Relaxed crystal structures

RaAg2S2 (I41/amd), relaxed in r2SCAN+rVV10:
{"group": "I4_1/amd", "origin": 2, "cell": {"a": 6.512, "c": 13.127}, "sites": [["Ag", "8c", 0, 0, 0], ["Ra", "4b", 0, 0.25, 0.375], ["S", "8e", 0, 0.25, 0.1311]]}

Ag2CdS2 (I-42d), relaxed in r2SCAN+rVV10:
{"group": "I-42d", "cell": {"a": 6, "c": 13.351}, "sites": [["Ag", "8c", 0, 0, 0.1052], ["Cd", "4b", 0, 0, 0.5], ["S", "8d", 0.3035, 0.25, 0.125]]}

LiAgS (Fddd), relaxed in r2SCAN+rVV10:
{"group": "Fddd", "origin": 1, "cell": {"a": 8.391, "b": 8.291, "c": 11.943}, "sites": [["Ag", "16g", 0, 0, 0.117], ["Li", "16g", 0, 0, 0.3671], ["S", "16e", 0.2736, 0, 0]]}

LiAgS (C2/m), relaxed in r2SCAN+rVV10:
{"group": "C2/m", "cell": {"a": 7.309, "b": 12.451, "c": 7.265, "beta": 109.55}, "sites": [["Ag", "4i", 0.1119, 0, 0.8774], ["Ag", "8j", 0.1214, 0.1638, 0.3839], ["Li", "4i", 0.6331, 0, 0.3663], ["Li", "8j", 0.6294, 0.1684, 0.8686], ["S", "4i", 0.2806, 0, 0.2662], ["S", "8j", 0.2706, 0.1672, 0.7719]]}

NaAgS (C2/m), relaxed in r2SCAN+rVV10:
{"group": "C2/m", "cell": {"a": 7.719, "b": 13.238, "c": 7.671, "beta": 109.19}, "sites": [["Ag", "4i", 0.1069, 0, 0.8696], ["Ag", "8j", 0.1173, 0.1669, 0.3815], ["Na", "4i", 0.6348, 0, 0.3786], ["Na", "8j", 0.628, 0.166, 0.8723], ["S", "4i", 0.2471, 0, 0.2494], ["S", "8j", 0.2489, 0.1669, 0.7483]]}

Li7Ag5S6 (C2), relaxed in r2SCAN+rVV10:
{"group": "C2", "cell": {"a": 5.882, "b": 17.689, "c": 5.881, "beta": 89.74}, "sites": [["Ag", "2a", 0, 0.003, 0], ["Ag", "2a", 0, 0.1668, 0], ["Ag", "2a", 0, 0.3291, 0], ["Ag", "2a", 0, 0.4976, 0], ["Ag", "2b", 0, 0.008, 0.5], ["Li", "2a", 0, 0.6715, 0], ["Li", "2a", 0, 0.8359, 0], ["Li", "2b", 0, 0.1711, 0.5], ["Li", "2b", 0, 0.3315, 0.5], ["Li", "2b", 0, 0.4996, 0.5], ["Li", "2b", 0, 0.6723, 0.5], ["Li", "2b", 0, 0.8359, 0.5], ["S", "4c", 0.2735, 0.0925, 0.2658], ["S", "4c", 0.2669, 0.2524, 0.7342], ["S", "4c", 0.2513, 0.4123, 0.2684]]}

Li7Ag5S6 (C2), relaxed in r2SCAN+rVV10:
{"group": "C2", "cell": {"a": 5.991, "b": 17.688, "c": 5.877, "beta": 89.05}, "sites": [["Ag", "4c", 0.249, 0.002, -0.0033], ["Ag", "2a", 0, 0.1579, 0], ["Ag", "2a", 0, 0.336, 0], ["Ag", "2b", 0, 0.0048, 0.5], ["Li", "2a", 0, 0.6704, 0], ["Li", "2a", 0, 0.8354, 0], ["Li", "2b", 0, 0.1716, 0.5], ["Li", "2b", 0, 0.3269, 0.5], ["Li", "2b", 0, 0.4973, 0.5], ["Li", "2b", 0, 0.6756, 0.5], ["Li", "2b", 0, 0.8305, 0.5], ["S", "4c", 0.2731, 0.0962, 0.2835], ["S", "4c", 0.2614, 0.2507, 0.7418], ["S", "4c", 0.2533, 0.4058, 0.2846]]}

Li7Ag5S6 (P1), relaxed in r2SCAN+rVV10:
{"group": "P1", "cell": {"a": 6.023, "b": 9.324, "c": 7.237, "alpha": 121.42, "beta": 115.52, "gamma": 70.83}, "sites": [["Ag", "1a", 0.25, 0, 0], ["Ag", "1a", 0.7538, -0.0029, 0.0062], ["Ag", "1a", 0.3348, 0.3184, -0.0319], ["Ag", "1a", 0.1616, 0.6779, 0], ["Ag", "1a", 0.1357, 0.1554, 0.4565], ["Li", "1a", 0.8362, 0.3323, -0.0057], ["Li", "1a", 0.6584, 0.6629, -0.0025], ["Li", "1a", 0.658, 0.1681, 0.4788], ["Li", "1a", -0.0086, 0.4972, 0.5075], ["Li", "1a", 0.513, 0.4998, 0.4828], ["Li", "1a", 0.8469, 0.8223, 0.5195], ["Li", "1a", 0.3534, 0.833, 0.5061], ["S", "1a", 0.2446, 0.2877, 0.2744], ["S", "1a", 0.2629, 0.7164, 0.7124], ["S", "1a", 0.9216, 0.8953, 0.2859], ["S", "1a", 0.5934, 0.0808, 0.7101], ["S", "1a", 0.6023, 0.5838, 0.2571], ["S", "1a", 0.886, 0.4178, 0.7377]]}
